Relaxed structures: In0.8125Ga0.1875As/In0.5625Al0.4375As0.75Sb0.25 on In0.875Al0.125As(001)

Each layer is strained to the substrate's lattice, and an alloy is one quasirandom cell.

Bulk In0.5625Al0.4375As0.75Sb0.25, strained in its (001) plane (7 Al, 12 As, 9 In and 4 Sb atoms), relaxed in r2SCAN+rVV10:
32
Lattice="8.5334 0 0 0 8.5334 0 0 0 11.9719" pbc="T T T"
In 0.056 0.042 0.591
Al 4.177 0.166 0.712
Al 8.53 4.21 0.668
Al 4.278 4.119 0.779
As 2.098 4.233 2.015
As 2.185 0.026 2.128
As 6.448 4.141 2.092
Sb 6.339 0.099 2.222
In 2.067 2.167 3.635
In 2.094 6.36 3.61
Al 6.499 2.267 3.695
In 6.451 6.265 3.697
As 8.46 2.159 5.134
Sb 4.348 2.254 5.227
As 0.027 6.394 5.258
Sb 4.246 6.292 5.388
In 8.515 0.068 6.738
In 0 4.216 6.757
In 4.278 0.066 6.927
Al 4.263 4.204 6.968
As 2.183 4.126 8.273
As 6.345 4.144 8.294
As 2.074 0.124 8.375
As 6.455 0.12 8.401
In 2.075 6.35 9.698
In 6.461 6.368 9.724
Al 2.126 2.172 9.781
Al 6.397 2.165 9.799
As 0.006 2.261 11.101
As 4.247 2.16 11.187
As 0.006 6.268 11.285
Sb 4.262 6.395 11.391

A superlattice of the two layers (11 Al, 41 As, 5 Ga, 32 In and 7 Sb atoms), relaxed in r2SCAN:
96
Lattice="8.5334 0 0 0 8.5334 0 0 0 35.8747" pbc="T T T"
In 8.518 4.308 0.696
In 8.481 8.51 0.697
In 4.305 0.002 0.818
Ga 4.276 4.282 0.898
As 2.105 0.015 2.234
As 2.182 4.262 2.18
As 6.347 4.376 2.262
As 6.414 8.427 2.368
In 2.144 2.16 3.747
In 6.39 2.168 3.741
In 2.144 6.383 3.726
Ga 6.381 6.365 3.758
As 8.439 6.391 5.143
As -0.001 2.135 5.239
As 4.351 6.308 5.215
As 4.268 2.227 5.296
Ga 4.283 4.282 6.681
In 8.52 4.288 6.713
In 4.281 8.515 6.697
In 8.513 8.506 6.724
As 2.242 4.28 8.109
As 6.292 4.266 8.132
As 2.148 8.527 8.229
As 6.38 0.001 8.254
In 2.176 2.174 9.723
In 6.359 2.171 9.726
In 2.176 6.364 9.715
In 6.355 6.362 9.717
As 8.523 2.143 11.218
As 8.53 6.382 11.181
As 4.279 2.221 11.336
As 4.267 6.312 11.305
Ga 4.284 4.286 12.715
In 8.5 4.283 12.742
In 8.511 8.508 12.732
In 4.277 8.515 12.768
As 2.245 4.274 14.089
As 6.272 4.354 14.204
As 6.398 8.426 14.326
As 2.121 8.521 14.255
In 2.175 2.193 15.674
In 6.35 2.16 15.701
In 2.18 6.332 15.71
Ga 6.344 6.352 15.701
As 0.008 2.26 17.144
As 8.427 6.248 17.063
As 4.365 6.376 17.233
As 4.249 2.143 17.3
Al 8.502 4.274 18.547
In 0.031 8.498 18.46
Al 4.21 8.517 18.543
Al 4.297 4.272 18.614
As 2.107 4.313 19.838
As 2.2 8.488 19.943
As 6.434 4.196 19.967
Sb 6.331 0.061 20.099
In 2.094 2.167 21.387
Al 6.486 2.274 21.516
In 2.095 6.363 21.508
In 6.463 6.268 21.613
As 8.484 2.16 22.922
Sb 4.338 2.26 23.052
As 0.038 6.396 23.152
Sb 4.246 6.295 23.276
In 8.522 0.094 24.581
In 0.009 4.192 24.597
In 4.277 0.086 24.777
Al 4.26 4.191 24.82
As 2.184 4.121 26.127
As 6.349 4.136 26.136
As 2.077 0.13 26.226
As 6.458 0.126 26.243
Al 2.129 2.171 27.629
Al 6.4 2.165 27.641
In 2.08 6.353 27.55
In 6.463 6.367 27.57
As 0.008 2.259 28.934
As 4.25 2.16 29.022
As 0.009 6.272 29.139
Sb 4.266 6.398 29.254
In 0.054 0.057 30.414
Al 4.176 0.185 30.532
Al 0.002 4.197 30.475
Al 4.277 4.103 30.595
As 2.095 4.195 31.832
As 6.457 4.112 31.893
As 2.186 0.065 31.952
Sb 6.335 0.129 32.043
In 6.457 6.257 33.445
In 2.097 6.359 33.359
In 2.057 2.174 33.529
Al 6.517 2.279 33.548
As 8.441 2.156 35.049
As 0.03 6.399 34.982
Sb 4.375 2.273 35.107
Sb 4.251 6.279 35.108
